Relaxed point defects in MgAl2GeN4 (I-42m)

Each is one defect in a periodic cell, named by the atoms that it adds and removes. Nearby atoms may have rearranged, and its site needn't be the most stable one. Unless it was free, the lattice is the bulk crystal's, which may come from another functional.

C in place of one N atom (Al40CGe20Mg20N79, charge -1), relaxed in r2SCAN:
160
Lattice="9.0029 4.5015 -8.7155 4.5015 -9.0029 -8.7155 -4.5015 9.0029 -8.7155" pbc="T T T"
N 7.925 3.423 -22.93
Mg 6.751 2.25 -21.78
Mg 6.775 6.74 -21.791
N 7.949 1.042 -20.633
N 5.545 3.447 -20.631
N 7.93 5.537 -20.605
N 5.554 7.948 -20.644
Al 6.752 -0.005 -19.611
Al 11.251 0.004 -19.609
Al 4.499 2.248 -19.605
Al 8.998 2.247 -19.602
Al 6.746 4.499 -19.6
Al 4.504 6.751 -19.61
N 7.803 -1.201 -18.581
N 5.703 1.193 -18.583
N 10.198 1.191 -18.571
N 3.303 3.302 -18.584
N 7.791 3.292 -18.571
N 5.689 5.701 -18.567
N 5.703 10.193 -18.59
Ge 6.757 -2.252 -17.428
Ge 11.239 -2.245 -17.433
Mg 0.013 0.012 -17.387
Mg 4.505 -0.011 -17.437
Mg 8.995 0.002 -17.427
Ge 6.744 2.247 -17.426
Ge 2.254 2.253 -17.421
Mg 4.494 4.498 -17.424
Mg 9 4.502 -17.445
Ge 2.253 6.753 -17.429
Ge 6.75 6.753 -17.431
Mg 4.504 9.005 -17.429
N 7.807 -3.303 -16.278
N 12.273 -3.286 -16.294
N 1.217 -1.232 -16.294
N 5.71 -1.204 -16.28
N 10.189 -1.191 -16.28
N 3.334 1.2 -16.311
N 7.796 1.2 -16.275
N 1.201 3.333 -16.312
N 5.703 3.304 -16.276
N 3.303 5.708 -16.276
N 7.806 5.703 -16.284
N 5.704 7.807 -16.278
N 3.304 10.199 -16.281
Al 4.513 -2.262 -15.252
Al 11.243 0.01 -15.252
Al 4.495 2.248 -15.251
Al 0.003 2.262 -15.25
Al 8.997 2.255 -15.252
Al 2.248 4.496 -15.253
Al 6.754 4.506 -15.253
Al 2.252 9.005 -15.251
Al 11.265 -4.505 -15.243
Al 9.006 -2.251 -15.245
Al 2.264 0.002 -15.249
Al 6.747 0 -15.245
Al 4.504 6.756 -15.25
Al 4.501 11.264 -15.243
N 5.563 -3.462 -14.22
N 10.052 -3.452 -14.219
N 3.484 -1.074 -14.226
N 7.95 -1.05 -14.219
C 1.067 1.066 -14.217
N 5.552 1.053 -14.219
N 10.043 1.06 -14.222
N -1.073 3.481 -14.228
N 3.467 3.467 -14.221
N 7.951 3.456 -14.221
N 1.05 5.553 -14.223
N 5.562 5.562 -14.221
N 3.451 7.954 -14.222
N 1.047 10.048 -14.219
N 5.556 10.052 -14.22
Ge 4.503 -4.501 -13.069
Ge 9.006 -4.503 -13.07
Mg 6.752 -2.251 -13.07
Mg 2.24 -2.227 -13.073
Ge 0.023 0.022 -13.086
Ge 4.497 -0.001 -13.073
Ge 9.002 0 -13.071
Mg 2.264 2.264 -13.052
Mg 6.751 2.252 -13.072
Ge -0.002 4.495 -13.075
Ge 4.509 4.508 -13.074
Mg 2.25 6.749 -13.078
Mg 6.757 6.756 -13.067
Ge -0.003 8.999 -13.072
Ge 4.503 9.007 -13.073
N 5.552 -5.552 -11.917
N 7.953 -3.451 -11.922
N 3.449 -3.448 -11.925
N 1.036 -1.073 -11.889
N 5.557 -1.051 -11.92
N 3.474 1.047 -11.898
N 7.953 1.053 -11.92
N 1.047 3.473 -11.899
N 5.558 3.455 -11.919
N -1.051 5.553 -11.922
N 3.452 5.556 -11.925
N 7.956 5.553 -11.92
N 1.05 7.948 -11.924
N 5.552 7.955 -11.924
N -1.052 10.048 -11.919
Al 4.503 -6.754 -10.884
Al 6.755 -4.502 -10.89
Al 4.502 -2.247 -10.896
Al 2.242 -0.005 -10.905
Al 6.753 0 -10.892
Al -0.005 2.24 -10.905
Al 4.511 2.25 -10.888
Al 9.004 2.253 -10.887
Al -2.249 4.496 -10.9
Al 2.253 4.507 -10.891
Al 6.757 4.504 -10.887
Al 0 6.747 -10.895
Al 4.5 6.755 -10.898
Al -2.253 9.001 -10.885
N 5.702 -7.804 -9.859
N 3.295 -5.699 -9.869
N 5.704 -3.295 -9.869
N 3.301 -1.203 -9.863
N 7.806 -1.199 -9.864
N 1.205 1.203 -9.865
N 5.712 1.202 -9.859
N -1.203 3.299 -9.865
N 3.307 3.305 -9.863
N 7.812 3.31 -9.854
N 1.205 5.706 -9.86
N 5.694 5.705 -9.875
N -1.199 7.793 -9.869
Mg 4.496 -4.494 -8.725
Ge 2.247 -2.25 -8.718
Mg 4.502 0 -8.721
Ge 2.254 2.249 -8.72
Ge 6.759 2.253 -8.709
Mg 0.006 4.493 -8.724
Mg 4.508 4.503 -8.714
Ge -2.247 6.736 -8.718
N 3.296 -3.296 -7.568
N 1.195 -1.196 -7.569
N 5.701 -1.199 -7.565
N 3.303 1.198 -7.566
N 1.205 3.299 -7.566
N 5.699 3.3 -7.567
N -1.186 5.688 -7.569
Al 4.5 -2.254 -6.537
Al 2.249 -0.001 -6.539
Al 4.506 2.248 -6.536
Al 0.003 2.251 -6.538
Al -2.246 4.504 -6.533
Al 2.257 4.495 -6.535
N 3.447 -1.053 -5.508
N 1.052 1.051 -5.506
N -1.046 3.449 -5.505
N 3.454 3.445 -5.505
Mg 2.249 -2.253 -4.354
Ge 0.001 0.001 -4.355
Mg 2.252 2.25 -4.352
N 1.05 -1.05 -3.206

C in place of one N atom (Al40CGe20Mg20N79, atomic moments summing to 0.6 μB), relaxed in r2SCAN:
160
Lattice="9.0029 4.5015 -8.7155 4.5015 -9.0029 -8.7155 -4.5015 9.0029 -8.7155" pbc="T T T"
N 7.949 3.449 -22.931
Mg 6.748 2.248 -21.779
Mg 6.76 6.747 -21.784
Ge 8.986 4.487 -21.723
N 7.951 1.046 -20.635
N 5.548 3.45 -20.631
N 7.922 5.543 -20.592
N 5.551 7.95 -20.639
Al 6.751 -0.006 -19.613
Al 11.25 0.001 -19.611
Al 4.499 2.248 -19.607
Al 8.994 2.234 -19.586
Al 6.732 4.497 -19.583
Al 4.5 6.753 -19.606
Al 6.751 8.999 -19.612
N 7.801 -1.207 -18.586
N 5.705 1.196 -18.587
N 10.2 1.188 -18.567
N 3.302 3.301 -18.58
N 7.793 3.293 -18.568
N 5.687 5.705 -18.563
N 5.702 10.198 -18.586
Ge 11.239 -2.245 -17.443
Mg 0.005 0.005 -17.42
Mg 4.516 -0.012 -17.448
Mg 8.993 -0.006 -17.429
Ge 6.745 2.244 -17.427
Ge 2.252 2.25 -17.43
Mg 4.493 4.5 -17.422
Mg 8.998 4.501 -17.433
Ge 6.747 6.756 -17.425
Mg 4.502 9.006 -17.428
N 7.806 -3.307 -16.282
N 12.289 -3.291 -16.294
N 1.212 -1.214 -16.293
N 5.709 -1.209 -16.287
N 10.194 -1.199 -16.283
N 3.331 1.196 -16.307
N 7.797 1.197 -16.278
N 1.198 3.33 -16.308
N 5.701 3.302 -16.279
N 3.3 5.709 -16.278
N 7.802 5.705 -16.28
N 5.701 7.808 -16.275
N 3.303 10.208 -16.278
Al 4.522 -2.272 -15.256
Al 2.32 -0.041 -15.285
Al 6.752 -0.007 -15.251
Al 11.234 0.016 -15.258
Al 4.507 2.245 -15.26
Al -0.041 2.319 -15.287
Al 8.995 2.254 -15.253
Al 2.246 4.507 -15.261
Al 6.752 4.503 -15.253
Al 4.501 6.756 -15.251
Al 2.252 9.006 -15.251
Al 11.257 -4.495 -15.248
Al 9.003 -2.254 -15.249
Al 4.508 11.26 -15.248
C 0.994 0.994 -14.268
N 5.564 -3.463 -14.219
N 10.055 -3.45 -14.218
N 3.487 -1.082 -14.224
N 7.952 -1.054 -14.221
N 5.553 1.047 -14.224
N 10.041 1.058 -14.222
N 3.45 3.449 -14.235
N -1.081 3.484 -14.225
N 7.95 3.454 -14.223
N 1.048 5.551 -14.224
N 5.55 5.553 -14.224
N 3.452 7.956 -14.222
N 1.051 10.052 -14.22
N 5.555 10.059 -14.22
Ge 4.503 -4.502 -13.069
Ge 9.005 -4.502 -13.069
Mg 6.754 -2.254 -13.069
Mg 2.246 -2.24 -13.067
Ge 4.509 -0.009 -13.077
Ge 9 -0.001 -13.071
Mg 6.754 2.249 -13.076
Mg 2.276 2.274 -13.059
Ge -0.01 4.505 -13.079
Ge 4.503 4.5 -13.078
Mg 2.249 6.753 -13.079
Mg 6.753 6.753 -13.073
Ge -0.002 9.001 -13.073
Ge 4.503 9.007 -13.073
N 5.552 -5.552 -11.918
N 7.955 -3.452 -11.92
N 3.451 -3.449 -11.922
N 1.041 -1.078 -11.876
N 5.555 -1.049 -11.92
N 3.445 1.039 -11.93
N 7.951 1.051 -11.922
N 1.039 3.441 -11.931
N 5.55 3.447 -11.928
N 3.446 5.546 -11.932
N -1.052 5.551 -11.923
N 7.951 5.551 -11.923
N 1.049 7.949 -11.926
N 5.55 7.952 -11.926
N -1.051 10.05 -11.922
Al 4.501 -6.754 -10.891
Al 6.754 -4.501 -10.892
Al 4.502 -2.247 -10.894
Al 2.245 -0.009 -10.885
Al 6.754 0.002 -10.892
Al -0.011 2.244 -10.885
Al 4.502 2.246 -10.896
Al 9.002 2.251 -10.892
Al 2.248 4.496 -10.9
Al 6.752 4.499 -10.895
Al 0.001 6.748 -10.898
Al 4.497 6.749 -10.904
Al -2.252 9.001 -10.892
N 5.703 -7.803 -9.863
N 3.296 -5.701 -9.87
N 5.706 -3.292 -9.871
N 3.303 -1.201 -9.86
N 7.804 -1.196 -9.862
N 1.201 1.201 -9.862
N 5.701 1.201 -9.864
N -1.204 3.302 -9.861
N 3.3 3.297 -9.872
N 7.804 3.303 -9.862
N 1.201 5.694 -9.87
N 5.694 5.7 -9.875
N -1.198 7.796 -9.871
Mg 4.495 -4.485 -8.736
Ge 2.247 -2.251 -8.715
Ge 6.753 -2.246 -8.715
Mg 4.503 0 -8.712
Ge 2.253 2.249 -8.715
Ge 6.753 2.253 -8.713
Mg 0.003 4.495 -8.717
Mg 4.503 4.498 -8.719
Ge -2.243 6.738 -8.725
Ge 2.255 6.742 -8.72
N 3.298 -3.297 -7.568
N 1.196 -1.198 -7.567
N 5.703 -1.198 -7.563
N 3.303 1.201 -7.564
N 1.204 3.299 -7.565
N 5.704 3.304 -7.563
N -1.193 5.694 -7.568
Al 4.5 -2.25 -6.538
Al 2.249 0.001 -6.537
Al 0.001 2.251 -6.536
Al 4.505 2.251 -6.534
Al -2.248 4.504 -6.532
Al 2.258 4.494 -6.534
N 3.449 -1.051 -5.508
N 1.051 1.051 -5.506
N 3.456 3.448 -5.503
N -1.048 3.452 -5.505
Mg 2.247 -2.251 -4.358
Ge -0.001 0 -4.357
Mg 2.251 2.251 -4.354
N 1.049 -1.05 -3.207

One interstitial Cu atom (Al20CuGe10Mg10N40, charge +3, atomic moments summing to 1.6 μB), loosely relaxed in r2SCAN:
81
Lattice="-4.5015 0 8.7155 -9.0029 4.5015 0 -6.7522 -6.7522 -4.3577" pbc="T T T"
N -7.962 -5.545 -3.21
N -10.054 -3.441 -3.202
Al -11.264 0.007 -2.358
Al -11.244 -4.527 -2.202
Al -6.763 -4.513 -2.181
Al -13.516 -2.262 -2.196
Al -8.968 -2.282 -2.194
N -12.324 -3.341 -1.176
N -14.726 -1.232 -1.171
N -10.236 -1.23 -1.157
N -10.2 -5.688 -1.141
N -7.796 -3.305 -1.138
N -5.702 -1.198 -1.145
N -12.299 1.212 -1.142
Mg -8.977 -4.525 0.007
Ge -11.26 -2.441 0.011
Ge -15.765 -2.271 0.002
Ge -6.745 -2.252 0.004
Mg -13.675 -0.014 0.006
Cu -11.239 -0.013 -0.001
Mg -8.821 0.01 -0.007
Mg -4.519 0.025 -0.013
Ge -6.739 2.264 -0.018
Ge -11.26 2.429 -0.002
N -14.696 -3.307 1.138
N -12.295 -1.22 1.15
N -10.233 1.212 1.14
N -5.713 1.206 1.139
N -7.808 3.292 1.135
N -10.181 -3.341 1.175
N -5.712 -3.287 1.174
N -16.791 -1.21 1.154
N -7.792 -1.215 1.165
N -3.326 -1.157 1.167
Al -11.261 -4.528 2.198
Al -13.521 -2.285 2.2
Al -8.989 -2.258 2.192
Al -18.006 -2.248 2.178
Al -4.507 -2.238 2.191
Al -15.765 -0.001 2.19
Al -6.733 -0.003 2.181
Al -2.252 0.024 2.197
Al -8.978 2.267 2.19
Al -11.253 -0.007 2.36
N -10.054 -5.554 3.21
N -7.95 -3.453 3.219
N -16.951 -3.447 3.194
N -12.445 -3.449 3.215
N -10.036 -1.072 3.245
N -14.538 -1.045 3.203
N -5.543 -1.036 3.207
N -7.97 1.028 3.191
N -12.459 1.072 3.237
N -10.062 3.438 3.194
Ge -9.015 -4.502 4.337
Mg -15.752 -2.272 4.331
Mg -6.749 -2.223 4.335
Mg -11.24 -6.733 4.365
Ge -13.506 -4.5 4.355
Mg -11.253 -2.275 4.386
Ge -13.502 0.001 4.362
Ge -8.989 -0.004 4.384
Ge -4.498 0.011 4.357
Mg -6.772 2.226 4.352
Mg -11.254 2.276 4.388
N -10.037 -3.467 5.531
N -16.969 -1.072 5.473
N -7.938 -1.051 5.519
N -12.457 -1.044 5.518
N -14.548 1.074 5.484
N -10.044 1.054 5.5
N -5.556 1.061 5.498
N -12.458 3.47 5.509
Al -9.018 -2.224 6.523
Al -11.235 0.01 6.525
Al -6.753 0.029 6.523
Al -13.496 2.269 6.524
Al -9.003 2.253 6.534
N -5.686 -1.159 7.549
N -12.285 1.225 7.534
N -7.802 1.213 7.565

One interstitial Cu atom (Al20CuGe10Mg10N40, charge +2, atomic moments summing to 0.8 μB), loosely relaxed in r2SCAN:
81
Lattice="-4.5015 0 8.7155 -9.0029 4.5015 0 -6.7522 -6.7522 -4.3577" pbc="T T T"
Mg -6.75 -6.75 -4.357
N -7.962 -5.564 -3.214
N -10.056 -3.458 -3.204
Al -11.258 -4.519 -2.188
Al -6.787 -4.516 -2.203
Al -13.518 -2.291 -2.212
Al -9.007 -2.273 -2.179
Al -11.23 0.01 -2.196
N -10.208 -5.706 -1.151
N -12.315 -3.31 -1.163
N -14.754 -1.254 -1.202
N -10.197 -1.196 -1.159
N -5.687 -1.199 -1.153
N -7.796 1.195 -1.162
N -12.256 1.251 -1.198
N -7.811 -3.318 -1.147
Mg -13.498 -0.01 -0.38
Ge -11.236 -2.278 -0.06
Ge -6.777 -2.225 -0.055
Mg -9.024 -4.51 -0.008
Ge -15.77 -2.271 -0.003
Mg -8.984 0.002 -0.018
Mg -4.494 0.014 -0.011
Ge -6.75 2.24 -0.011
Ge -11.232 2.27 -0.006
N -14.717 -3.324 1.139
N -16.831 -1.218 1.139
N -3.284 -1.182 1.137
N -10.18 1.207 1.131
N -5.702 1.193 1.14
N -7.804 3.287 1.126
N -10.223 -3.279 1.154
N -5.747 -3.256 1.178
N -12.264 -1.245 1.186
N -7.788 -1.218 1.151
Cu -13.518 0.001 1.887
Al -11.249 -4.513 2.19
Al -13.514 -2.401 2.203
Al -18.02 -2.266 2.189
Al -9 -2.249 2.184
Al -4.477 -2.105 2.201
Al -15.901 -0.028 2.206
Al -11.109 0.012 2.198
Al -6.753 0.015 2.174
Al -2.241 0.005 2.185
Al -8.993 2.261 2.172
N -10.044 -5.548 3.216
N -16.955 -3.454 3.205
N -12.436 -3.478 3.243
N -7.976 -3.441 3.239
N -14.557 -1.061 3.248
N -10.023 -1.063 3.235
N -5.564 -1.022 3.227
N -12.444 1.05 3.237
N -7.957 1.053 3.195
N -10.061 3.438 3.207
Mg -6.753 2.234 4.345
Ge -13.517 -4.523 4.372
Ge -9.021 -4.506 4.388
Mg -15.778 -2.277 4.384
Mg -11.239 -2.261 4.372
Mg -6.748 -2.237 4.366
Ge -8.977 0.016 4.369
Ge -4.498 0.019 4.377
Mg -11.237 2.267 4.384
Ge -13.49 -0.003 4.477
N -10.051 -3.454 5.544
N -12.432 -1.074 5.537
N -16.956 -1.047 5.53
N -7.933 -1.031 5.503
N -10.054 1.044 5.503
N -14.55 1.073 5.521
N -5.548 1.066 5.513
N -12.458 3.452 5.507
Al -8.986 -2.213 6.509
Al -11.236 0.007 6.543
Al -6.741 0.013 6.541
Al -9.014 2.237 6.54
Al -13.495 2.272 6.553
N -5.692 -1.185 7.569
N -7.803 1.206 7.561

One interstitial Cu atom (Al40CuGe20Mg20N80, charge +1), relaxed in r2SCAN:
161
Lattice="9.0029 4.5015 -8.7155 4.5015 -9.0029 -8.7155 -4.5015 9.0029 -8.7155" pbc="T T T"
N 7.951 3.453 -22.938
Mg 6.756 2.268 -21.767
Mg 6.76 6.754 -21.788
N 7.955 1.049 -20.638
N 5.549 3.458 -20.632
N 7.954 5.552 -20.637
N 5.558 7.958 -20.642
Al 6.752 0 -19.609
Al 9.003 2.249 -19.608
Al 4.504 2.251 -19.607
Al 6.759 4.499 -19.608
Al 4.527 6.737 -19.627
N 7.799 -1.201 -18.581
N 5.705 1.202 -18.581
N 10.198 1.192 -18.581
N 3.305 3.305 -18.579
N 7.806 3.299 -18.579
N 5.709 5.7 -18.578
N 5.724 10.222 -18.6
Ge 11.251 -2.254 -17.431
Ge 6.747 -2.247 -17.429
Mg 0.014 0.022 -17.427
Mg 4.505 0.007 -17.429
Mg 8.999 -0.005 -17.429
Ge 6.758 2.248 -17.429
Ge 2.254 2.256 -17.43
Mg 4.523 4.484 -17.433
Ge 2.251 6.625 -17.43
Ge 6.767 6.741 -17.43
Mg 4.648 9.004 -17.431
N 7.795 -3.296 -16.276
N 12.303 -3.3 -16.278
N 1.202 -1.193 -16.285
N 5.699 -1.197 -16.278
N 10.202 -1.204 -16.281
N 3.302 1.205 -16.281
N 7.805 1.198 -16.278
N 1.2 3.301 -16.278
N 5.709 3.297 -16.276
N 3.319 5.671 -16.265
N 7.811 5.697 -16.28
N 5.724 7.786 -16.261
N 3.315 10.236 -16.252
Al 9.002 -2.252 -15.252
Al 4.5 -2.25 -15.253
Al 2.251 0.007 -15.255
Al 6.752 0 -15.251
Al 11.254 -0.006 -15.255
Al 4.502 2.253 -15.252
Al 9.005 2.251 -15.253
Al 6.757 4.501 -15.252
Al 11.257 -4.481 -15.234
Al 0 2.251 -15.25
Al 2.247 4.482 -15.234
Al 4.512 6.747 -15.241
Al 4.527 11.271 -15.233
Al 2.251 9.004 -15.105
N 5.545 -3.454 -14.226
N 10.052 -3.443 -14.214
N 3.442 -1.051 -14.23
N 7.955 -1.05 -14.222
N 1.049 1.05 -14.223
N 5.549 1.051 -14.222
N 10.063 1.053 -14.23
N 3.452 3.445 -14.214
N -1.049 3.452 -14.224
N 7.96 3.455 -14.227
N 5.555 5.547 -14.219
N 1.052 5.551 -14.222
N 3.466 7.936 -14.19
N 1.036 10.071 -14.189
N 5.557 10.05 -14.218
Ge 4.502 -4.505 -13.073
Ge 9.004 -4.5 -13.071
Mg 2.254 -2.251 -13.069
Mg 6.755 -2.267 -13.094
Ge 0 0.003 -13.072
Ge 4.484 0.004 -13.092
Ge 9.021 -0.002 -13.093
Mg 2.243 2.25 -13.073
Mg 6.75 2.268 -13.094
Ge 0 4.5 -13.072
Ge 4.501 4.501 -13.072
Mg 2.247 6.736 -13.052
Mg 6.754 6.754 -13.074
Ge -0.017 9.002 -13.052
Ge 4.519 9.005 -13.053
N 5.537 -1.066 -11.955
N 7.968 1.067 -11.956
N 5.552 -5.556 -11.928
N 3.45 -3.457 -11.924
N 7.952 -3.449 -11.922
N 1.045 -1.054 -11.928
N 3.444 1.047 -11.926
N 1.049 3.452 -11.922
N 5.553 3.451 -11.922
N 3.453 5.546 -11.917
N -1.045 5.556 -11.928
N 7.953 5.558 -11.928
N 5.558 7.948 -11.916
N 1.049 7.954 -11.923
N -1.057 10.059 -11.916
Al 6.753 0 -11.04
Al 4.501 -6.751 -10.896
Al 2.253 -4.506 -10.89
Al 6.757 -4.521 -10.91
Al 4.493 -2.257 -10.904
Al 2.235 -0.001 -10.906
Al 0 2.251 -10.895
Al 4.475 2.267 -10.911
Al 9.011 2.257 -10.904
Al -2.235 4.504 -10.906
Al 2.244 4.505 -10.893
Al 6.747 4.522 -10.91
Al 0 6.755 -10.892
Al 4.499 6.752 -10.891
Al -2.254 9.009 -10.889
N 5.704 -7.794 -9.865
N 3.298 -5.709 -9.865
N 5.686 -3.332 -9.88
N 3.28 -1.218 -9.885
N 7.817 -1.232 -9.892
N 1.2 1.2 -9.864
N 5.688 1.234 -9.892
N -1.2 3.303 -9.864
N 3.293 3.305 -9.862
N 7.819 3.333 -9.88
N 1.197 5.704 -9.864
N 5.698 5.699 -9.864
N -1.195 7.812 -9.865
Mg 4.487 -4.522 -8.711
Ge 2.239 -2.264 -8.716
Mg 0.003 -0.004 -8.715
Mg 4.354 0 -8.714
Cu 6.751 -0.001 -8.713
Ge 2.235 2.263 -8.714
Ge 6.752 2.378 -8.714
Mg -0.003 4.507 -8.715
Mg 4.481 4.52 -8.718
Ge -2.238 6.767 -8.716
N 3.299 -3.306 -7.569
N 1.204 -1.202 -7.566
N 1.192 3.307 -7.565
N -1.204 5.705 -7.566
N 5.688 -1.233 -7.537
N 3.279 1.219 -7.545
N 5.684 3.333 -7.549
Al 4.477 -2.267 -6.517
Al 2.236 0.002 -6.523
Al 0 2.251 -6.534
Al 4.491 2.257 -6.525
Al -2.236 4.502 -6.524
Al 2.246 4.503 -6.536
N 3.446 -1.046 -5.502
N 1.047 1.054 -5.504
N -1.047 3.449 -5.504
N 3.448 3.457 -5.503
Mg 2.247 -2.249 -4.353
Ge -0.001 0.004 -4.358
Mg 2.248 2.251 -4.359
N 1.051 -1.043 -3.208

One interstitial B atom (Al20BGe10Mg10N40, charge +3), relaxed in r2SCAN:
81
Lattice="-4.5015 0 8.7155 -9.0029 4.5015 0 -6.7522 -6.7522 -4.3577" pbc="T T T"
N -7.968 -5.547 -3.217
N -10.054 -3.419 -3.213
Al -11.257 -4.489 -2.181
Al -6.771 -4.519 -2.203
Al -13.515 -2.26 -2.217
Al -11.254 0.009 -2.176
Al -9.009 -2.276 -2.138
N -10.212 -5.689 -1.152
N -14.737 -1.234 -1.193
N -12.275 1.225 -1.176
N -12.329 -3.273 -1.135
N -7.79 -3.332 -1.11
N -10.209 -1.177 -1.115
N -5.665 -1.227 -1.12
N -7.784 1.194 -1.15
Mg -13.516 -0.002 -0.245
Mg -9.046 -4.504 0.017
Ge -15.772 -2.265 -0.021
Ge -6.74 -2.258 -0.033
Ge -11.265 -2.247 -0.033
Mg -8.953 0 0.011
Mg -4.48 0.024 0.005
Ge -11.237 2.262 -0.01
Ge -6.74 2.258 -0.006
N -14.725 -3.32 1.13
N -16.825 -1.215 1.138
N -3.283 -1.193 1.147
N -10.181 1.204 1.136
N -7.797 3.302 1.128
N -10.266 -3.241 1.167
N -7.735 -1.263 1.165
N -5.695 1.213 1.15
N -5.52 -3.488 1.284
N -12.484 -1.027 1.273
B -13.503 -0.006 2.124
Al -11.268 -4.514 2.189
Al -13.508 -2.397 2.164
Al -18.025 -2.273 2.17
Al -9 -2.253 2.189
Al -4.499 -2.117 2.175
Al -15.892 -0.006 2.172
Al -11.114 -0.006 2.165
Al -6.734 0.017 2.181
Al -2.247 0.018 2.182
Al -8.986 2.266 2.165
N -14.409 -0.915 3.072
N -12.591 0.895 3.07
N -10.051 -5.55 3.195
N -12.452 -3.461 3.226
N -16.947 -3.446 3.191
N -7.968 -3.447 3.219
N -10.035 -1.063 3.214
N -5.556 -1.037 3.219
N -7.958 1.043 3.184
N -10.069 3.436 3.196
Mg -15.757 -2.255 4.329
Mg -11.255 2.244 4.335
Mg -6.763 2.227 4.339
Mg -11.258 -6.744 4.357
Ge -13.522 -4.513 4.362
Ge -9.021 -4.51 4.364
Mg -11.239 -2.269 4.362
Mg -6.752 -2.239 4.36
Ge -8.98 0.003 4.355
Ge -4.501 0.019 4.365
Ge -13.489 -0.013 4.533
N -10.049 -3.458 5.525
N -16.929 -1.047 5.489
N -7.944 -1.041 5.499
N -10.078 1.029 5.48
N -14.555 1.064 5.529
N -5.552 1.058 5.506
N -12.459 3.425 5.476
N -12.429 -1.086 5.559
Al -8.977 -2.24 6.512
Al -6.748 0.007 6.536
Al -9.024 2.232 6.522
Al -11.224 0 6.569
Al -13.489 2.271 6.566
N -5.696 -1.191 7.567
N -7.81 1.209 7.553

One interstitial B atom (Al20BGe10Mg10N40, charge +1), loosely relaxed in r2SCAN:
81
Lattice="-4.5015 0 8.7155 -9.0029 4.5015 0 -6.7522 -6.7522 -4.3577" pbc="T T T"
N -7.908 -5.541 -3.221
N -10.023 -3.562 -3.166
Al -11.254 -4.556 -2.165
Al -6.737 -4.5 -2.183
Al -13.54 -2.281 -2.157
Al -8.997 -2.299 -2.159
Al -11.268 -0.027 -2.166
N -12.299 -3.328 -1.161
N -7.769 1.209 -1.15
N -10.188 -5.729 -1.146
N -7.763 -3.335 -1.085
N -14.737 -1.222 -1.137
N -10.175 -1.221 -1.103
N -5.655 -1.206 -1.113
N -12.304 1.212 -1.145
Mg -13.468 -0.048 -0.105
Mg -4.477 0.071 -0.051
Mg -9.026 -4.525 -0.009
Ge -15.786 -2.285 -0.013
Ge -11.22 -2.294 -0.024
Ge -6.74 -2.223 -0.015
Mg -8.961 -0.004 -0.017
Ge -11.224 2.272 -0.037
Ge -6.739 2.258 0.004
Mg -8.989 4.494 -0.001
N -14.706 -3.303 1.128
N -16.849 -1.235 1.126
N -12.268 -1.22 1.084
N -3.238 -1.085 1.059
N -10.168 1.212 1.1
N -5.7 1.189 1.14
N -7.804 3.289 1.149
N -10.191 -3.325 1.157
N -7.759 -1.236 1.171
N -5.576 -3.351 1.292
Al -13.443 -2.297 2.079
Al -4.438 -1.968 2.103
Al -15.926 -0.014 2.129
Al -11.187 -0.02 2.071
Al -11.249 -4.51 2.184
Al -18.015 -2.28 2.184
Al -9.012 -2.259 2.181
Al -6.754 0.025 2.182
Al -2.206 0.034 2.165
Al -9.003 2.246 2.165
B -13.697 0.393 2.378
N -14.349 -0.8 2.865
N -12.544 1.068 2.885
N -10.054 -5.564 3.202
N -7.972 -3.461 3.225
N -16.916 -3.42 3.235
N -12.456 -3.436 3.198
N -10.051 -1.033 3.176
N -5.55 -1.001 3.208
N -7.959 1.051 3.195
N -10.083 3.413 3.2
Ge -13.487 -4.522 4.343
Mg -6.72 -2.255 4.347
Mg -11.252 -2.223 4.339
Ge -9 0.004 4.348
Mg -11.345 2.15 4.292
Mg -6.753 2.229 4.347
Ge -9.045 -4.511 4.379
Ge -4.48 0.007 4.381
Mg -15.78 -2.294 4.548
Ge -13.998 -0.527 4.861
N -10.066 -3.426 5.509
N -7.948 -1.049 5.486
N -10.061 1.06 5.485
N -5.538 1.056 5.504
N -12.433 3.421 5.487
N -12.352 -1.096 5.582
N -17.052 -1.048 5.556
N -14.572 1.119 5.562
Al -8.984 -2.247 6.522
Al -11.225 0.008 6.542
Al -6.74 -0.001 6.516
Al -13.486 2.255 6.538
Al -9.002 2.266 6.52
N -7.783 1.221 7.518
N -5.679 -1.179 7.55
